Relaxed structures: Pm-3m CoAl(110) on Fm-3m CaO(100)

6 cells of CoAl(110) on 6 of CaO(100), with [1-12] along [011]; the film is strained by +4.2% and −1.8% in the plane and −0.2% along its normal. The learned potential PET-MAD placed the film on the substrate, for up to three pairs of terminations. DFT then relaxed up to 6 Å on each side of the interface, with the rest of the substrate held and the rest of the film rigid, and the same atoms of each slab alone.

The interface (36 Al, 48 Ca, 36 Co and 48 O atoms), relaxed in r2SCAN+rVV10:
168
Lattice="6.7783 0 0 0 10.1675 0 0 0 43.2" pbc="T T F"
Ca 1.696 1.692 6.846
Ca 5.085 1.692 6.846
Ca 1.696 5.081 6.846
Ca 5.085 5.081 6.846
Ca 1.696 8.47 6.846
Ca 5.085 8.47 6.846
O -0.001 3.386 6.877
O 3.389 3.386 6.877
O -0.001 6.775 6.877
O 3.389 6.775 6.877
O -0.001 10.165 6.877
O 3.389 10.165 6.877
O 1.694 1.694 9.222
O 5.083 1.694 9.222
Ca 0.001 3.388 9.212
Ca 3.39 3.388 9.212
O 1.694 5.084 9.222
O 5.083 5.084 9.222
Ca 0.001 6.777 9.212
Ca 3.39 6.777 9.212
O 1.694 8.473 9.222
O 5.083 8.473 9.222
Ca 0.001 10.166 9.212
Ca 3.39 10.166 9.212
O 0 0 11.604
O 3.389 0 11.604
Ca 1.695 1.695 11.604
Ca 5.084 1.695 11.604
O 0 3.389 11.604
O 3.389 3.389 11.604
Ca 1.695 5.084 11.604
Ca 5.084 5.084 11.604
O 0 6.778 11.604
O 3.389 6.778 11.604
Ca 1.695 8.473 11.604
Ca 5.084 8.473 11.604
Ca 0 0 14
Ca 3.389 0 14
O 1.695 1.695 14
O 5.084 1.695 14
Ca 0 3.389 14
Ca 3.389 3.389 14
O 1.695 5.084 14
O 5.084 5.084 14
Ca 0 6.778 14
Ca 3.389 6.778 14
O 1.695 8.473 14
O 5.084 8.473 14
O 0 0 16.397
O 3.389 0 16.397
Ca 1.695 1.695 16.397
Ca 5.084 1.695 16.397
O 0 3.389 16.397
O 3.389 3.389 16.397
Ca 1.695 5.084 16.397
Ca 5.084 5.084 16.397
O 0 6.778 16.397
O 3.389 6.778 16.397
Ca 1.695 8.473 16.397
Ca 5.084 8.473 16.397
Ca 0 0 18.793
Ca 3.389 0 18.793
O 1.695 1.695 18.793
O 5.084 1.695 18.793
Ca 0 3.389 18.793
Ca 3.389 3.389 18.793
O 1.695 5.084 18.793
O 5.084 5.084 18.793
Ca 0 6.778 18.793
Ca 3.389 6.778 18.793
O 1.695 8.473 18.793
O 5.084 8.473 18.793
O 3.413 0.016 21.17
O 6.743 0.031 21.178
Ca 1.683 1.685 21.167
Ca 5.077 1.686 21.161
O 0 3.389 21.216
O 3.389 3.389 21.179
Ca 1.702 5.092 21.161
Ca 5.096 5.093 21.167
O 0.035 6.747 21.178
O 3.365 6.762 21.17
Ca 1.675 8.469 21.163
Ca 5.103 8.476 21.163
O 1.685 1.717 23.403
O 5.094 5.061 23.403
O 1.679 8.452 23.419
O 5.099 8.493 23.419
Ca 3.389 3.388 23.546
Ca 3.451 6.849 23.539
Ca 3.327 10.096 23.538
Ca 0 3.389 23.604
Ca 6.755 6.803 23.654
Ca 0.024 10.142 23.654
O 4.971 1.694 23.899
O 1.807 5.081 23.9
Al 4.691 1.697 25.803
Al 2.087 5.076 25.803
Co 2.279 2.507 26.476
Co 4.498 4.264 26.477
Al 4.518 6.777 26.509
Co 2.264 7.585 26.52
Al 6.777 8.469 26.537
Co 4.512 9.353 26.519
Al 2.258 10.16 26.508
Co 0.024 0.832 26.62
Al 6.778 3.385 26.589
Co 6.752 5.938 26.619
Al 3.388 3.385 28.377
Al 3.388 8.469 28.443
Co 3.419 0.86 28.464
Al 1.154 1.711 28.471
Co 5.619 2.507 28.478
Co 1.158 4.263 28.478
Al 5.623 5.059 28.471
Co 3.357 5.91 28.464
Al 1.133 6.78 28.462
Co 5.641 7.628 28.525
Co 1.135 9.309 28.525
Al 5.643 10.158 28.462
Al 2.274 0.01 30.437
Al 4.518 1.691 30.445
Co 2.268 2.547 30.445
Al 6.777 3.385 30.421
Co 4.508 4.223 30.445
Al 2.259 5.079 30.445
Al 4.503 6.76 30.437
Co 0.004 0.844 30.453
Co 6.773 5.925 30.453
Co 2.259 7.624 30.456
Al 6.777 8.469 30.46
Co 4.517 9.313 30.456
Co 3.389 0.843 32.428
Al 1.128 1.69 32.437
Co 5.648 2.538 32.428
Al 3.388 3.384 32.437
Co 1.129 4.232 32.428
Al 5.647 5.079 32.437
Co 3.389 5.927 32.428
Al 1.128 6.773 32.437
Co 5.648 7.621 32.428
Al 3.388 8.468 32.437
Co 1.129 9.316 32.428
Al 5.647 10.163 32.437
Co 6.777 0.843 34.382
Al 4.518 1.69 34.421
Co 2.258 2.538 34.382
Al 6.777 3.384 34.421
Co 4.518 4.232 34.382
Al 2.258 5.079 34.421
Co 6.777 5.927 34.382
Al 4.518 6.773 34.421
Co 2.258 7.622 34.382
Al 6.777 8.468 34.421
Co 4.518 9.316 34.382
Al 2.258 10.162 34.421
Co 3.389 0.841 36.307
Co 5.649 2.536 36.307
Co 1.13 4.231 36.307
Co 3.389 5.925 36.307
Co 5.649 7.62 36.307
Co 1.13 9.314 36.307
Al 1.129 1.691 36.456
Al 3.389 3.385 36.456
Al 5.648 5.08 36.456
Al 1.129 6.774 36.456
Al 3.389 8.469 36.456
Al 5.648 10.164 36.456

The strained slab of Pm-3m CoAl(110) alone (36 Al and 36 Co atoms), relaxed in r2SCAN+rVV10:
72
Lattice="6.7783 0 0 0 10.1675 0 0 0 23.04" pbc="T T F"
Al 4.517 1.689 6.473
Al 6.777 3.384 6.473
Al 2.257 5.078 6.473
Al 4.517 6.773 6.473
Al 6.777 8.467 6.473
Al 2.258 10.162 6.473
Co 6.776 0.841 6.641
Co 2.257 2.536 6.641
Co 4.517 4.231 6.641
Co 6.776 5.925 6.641
Co 2.257 7.62 6.641
Co 4.517 9.314 6.641
Al 1.127 1.689 8.533
Al 3.387 3.384 8.533
Al 5.646 5.078 8.533
Al 1.127 6.773 8.533
Al 3.387 8.467 8.533
Al 5.646 10.162 8.533
Co 3.387 0.842 8.563
Co 5.646 2.536 8.563
Co 1.127 4.231 8.563
Co 3.387 5.925 8.563
Co 5.646 7.62 8.563
Co 1.127 9.315 8.563
Co 6.776 0.842 10.532
Al 4.516 1.689 10.521
Co 2.257 2.536 10.532
Al 6.776 3.384 10.521
Co 4.516 4.231 10.532
Al 2.257 5.078 10.521
Co 6.776 5.925 10.532
Al 4.516 6.773 10.521
Co 2.257 7.62 10.532
Al 6.776 8.467 10.521
Co 4.516 9.315 10.532
Al 2.257 10.162 10.521
Co 3.387 0.842 12.507
Al 1.127 1.688 12.516
Co 5.646 2.536 12.507
Al 3.386 3.383 12.516
Co 1.127 4.231 12.507
Al 5.646 5.077 12.516
Co 3.387 5.926 12.507
Al 1.127 6.772 12.516
Co 5.646 7.62 12.507
Al 3.386 8.467 12.516
Co 1.127 9.315 12.507
Al 5.646 10.161 12.516
Co 6.775 0.842 14.461
Al 4.516 1.688 14.5
Co 2.256 2.536 14.461
Al 6.776 3.383 14.5
Co 4.516 4.231 14.461
Al 2.257 5.077 14.5
Co 6.775 5.926 14.461
Al 4.516 6.772 14.5
Co 2.256 7.62 14.461
Al 6.776 8.467 14.5
Co 4.516 9.315 14.461
Al 2.257 10.161 14.5
Co 3.387 0.84 16.386
Co 5.647 2.534 16.386
Co 1.128 4.229 16.386
Co 3.387 5.924 16.386
Co 5.647 7.618 16.386
Co 1.128 9.313 16.386
Al 1.128 1.689 16.536
Al 3.387 3.384 16.536
Al 5.647 5.078 16.536
Al 1.128 6.773 16.536
Al 3.387 8.467 16.536
Al 5.647 10.162 16.536
